Relaxed point defects in Te17Se12 (P1)

Each is one defect in a periodic cell, named by the atoms that it adds and removes. Nearby atoms may have rearranged, and its site needn't be the most stable one. Unless it was free, the lattice is the bulk crystal's, which may come from another functional.

One interstitial H atom (HSe24Te34, charge -1), relaxed in r2SCAN+rVV10:
59
Lattice="-5.344 -4.351 -9.1068 1.7408 6.1577 -9.4958 13.1208 -11.1867 0.3994" pbc="T T T"
Se 2.368 -2.399 -16.64
Te -1.618 -0.258 -15.888
Se 6.834 -8.776 -15.555
Te 7.998 -10.865 -14.478
Te 3.633 -6.641 -14.261
Se 4.174 -4.127 -14.101
Se -2.78 -1.678 -14.132
Te 1.043 0.225 -14.113
Te 7.594 -5.788 -13.124
Te 0.49 -2.304 -13.15
Se 10.691 -8.654 -12.717
Se 8.523 -9.597 -12.37
Te 3.009 -2.919 -12.188
Te 10.099 -5.992 -12.08
Te -0.06 -5.804 -11.964
Te 1.373 1.714 -11.679
Te 4.418 -9.214 -11.304
Se 7.441 -2.903 -10.552
Se -2.733 -2.632 -10.608
Se 1.885 -0.152 -10.067
Te -0.413 -3.443 -9.979
Te 1.359 -8.564 -9.896
Te 9.735 -3.776 -9.879
Te 11.34 -8.788 -9.824
Te 4.592 -0.365 -9.793
Se 5.014 -11.093 -9.733
Te 1.641 5.906 -9.631
Te 7.727 -11.242 -9.461
Te 4.572 -5.132 -9.326
Te 8.722 -8.039 -9.204
Se 2.428 3.55 -9.103
Te 7.489 -0.996 -8.764
Te -2.499 -0.675 -8.799
Te -1.152 -7.673 -8.74
Se 12.29 -5.492 -8.566
Se 5.392 -7.379 -8.499
Se 2.145 -5.21 -8.522
Se 9.053 -5.599 -8.19
Se -1.086 -5.027 -8.053
Se 3.73 -1.964 -7.991
H -0.152 1.467 -7.689
Se 6.835 -12.716 -7.577
Se 11.606 -9.156 -7.151
Te 6.513 -2.265 -6.492
Se 2.082 -4.029 -6.443
Te 3.041 0.208 -6.371
Te 6.794 -6.718 -6.256
Te 9.564 -13.068 -6.13
Te 6.025 -10.465 -5.926
Te 3.236 -6.14 -5.347
Te -1.151 -2.131 -5.067
Te 9.483 -6.292 -4.652
Se -0.399 0.311 -4.746
Se 5.494 -8.115 -4.562
Te 2.824 -1.171 -4.014
Te 9.015 -8.888 -3.774
Se 6.089 -4.044 -3.536
Se 3.886 -5.053 -3.217
Te 11.434 -9.534 -2.607

One interstitial H atom (HSe24Te34, atomic moments summing to 0.6 μB), loosely relaxed in r2SCAN+rVV10:
59
Lattice="-5.344 -4.351 -9.1068 1.7408 6.1577 -9.4958 13.1208 -11.1867 0.3994" pbc="T T T"
Se 2.437 -2.358 -16.656
Te -1.559 -0.239 -15.917
Se 6.758 -8.966 -15.639
Te 8.058 -11.022 -14.527
Te 1.178 0.147 -14.167
Te 3.517 -6.535 -14.143
Se -2.762 -1.642 -14.149
Se 4.189 -4.067 -14.008
Te 7.49 -5.957 -13.091
Te 0.512 -2.328 -13.147
Se 10.736 -8.848 -12.625
Se 8.563 -9.869 -12.374
Te 3.001 -2.88 -12.101
Te -0.127 -5.788 -11.984
Te 9.924 -6.105 -11.863
Te 1.427 1.636 -11.761
Te 4.422 -9.27 -11.266
Se 7.393 -2.71 -10.673
Se -2.738 -2.674 -10.542
Te 9.712 -3.63 -10.146
Se 1.874 -0.216 -10.111
Te 11.448 -9.133 -10.006
Te -0.396 -3.431 -9.982
Te 1.447 -8.512 -9.935
Te 4.562 -0.328 -9.79
Te 1.455 5.645 -9.846
Se 4.961 -11.128 -9.653
Te 7.691 -11.36 -9.308
Te 4.672 -5.05 -9.343
Se 2.463 3.457 -9.066
Te -1.071 -7.647 -8.776
Se 5.585 -7.345 -8.796
Te 9.112 -8.218 -8.715
Te 7.481 -0.892 -8.74
Te -2.573 -0.75 -8.656
Se 12.179 -5.798 -8.606
Se 2.262 -5.237 -8.506
Se 8.574 -4.749 -8.067
Se -0.969 -5.035 -8.045
Se 3.731 -1.94 -7.987
Se 6.741 -13.007 -7.627
H 9.874 -4.823 -7.314
Se 10.806 -9.179 -7.098
Te 6.938 -6.934 -6.48
Se 2.218 -4.116 -6.398
Te 6.42 -2.042 -6.442
Te 2.989 0.253 -6.373
Te 9.486 -13.215 -6.028
Te 6.021 -10.788 -5.974
Te 3.442 -6.226 -5.4
Te -1.169 -2.083 -5.097
Se -0.552 0.408 -4.934
Se 5.662 -8.302 -4.767
Te 9.465 -6.42 -4.584
Te 2.754 -1.158 -4.034
Te 8.918 -8.975 -3.674
Se 6.14 -4.021 -3.558
Se 4.056 -5.238 -3.208
Te 11.419 -9.538 -2.629
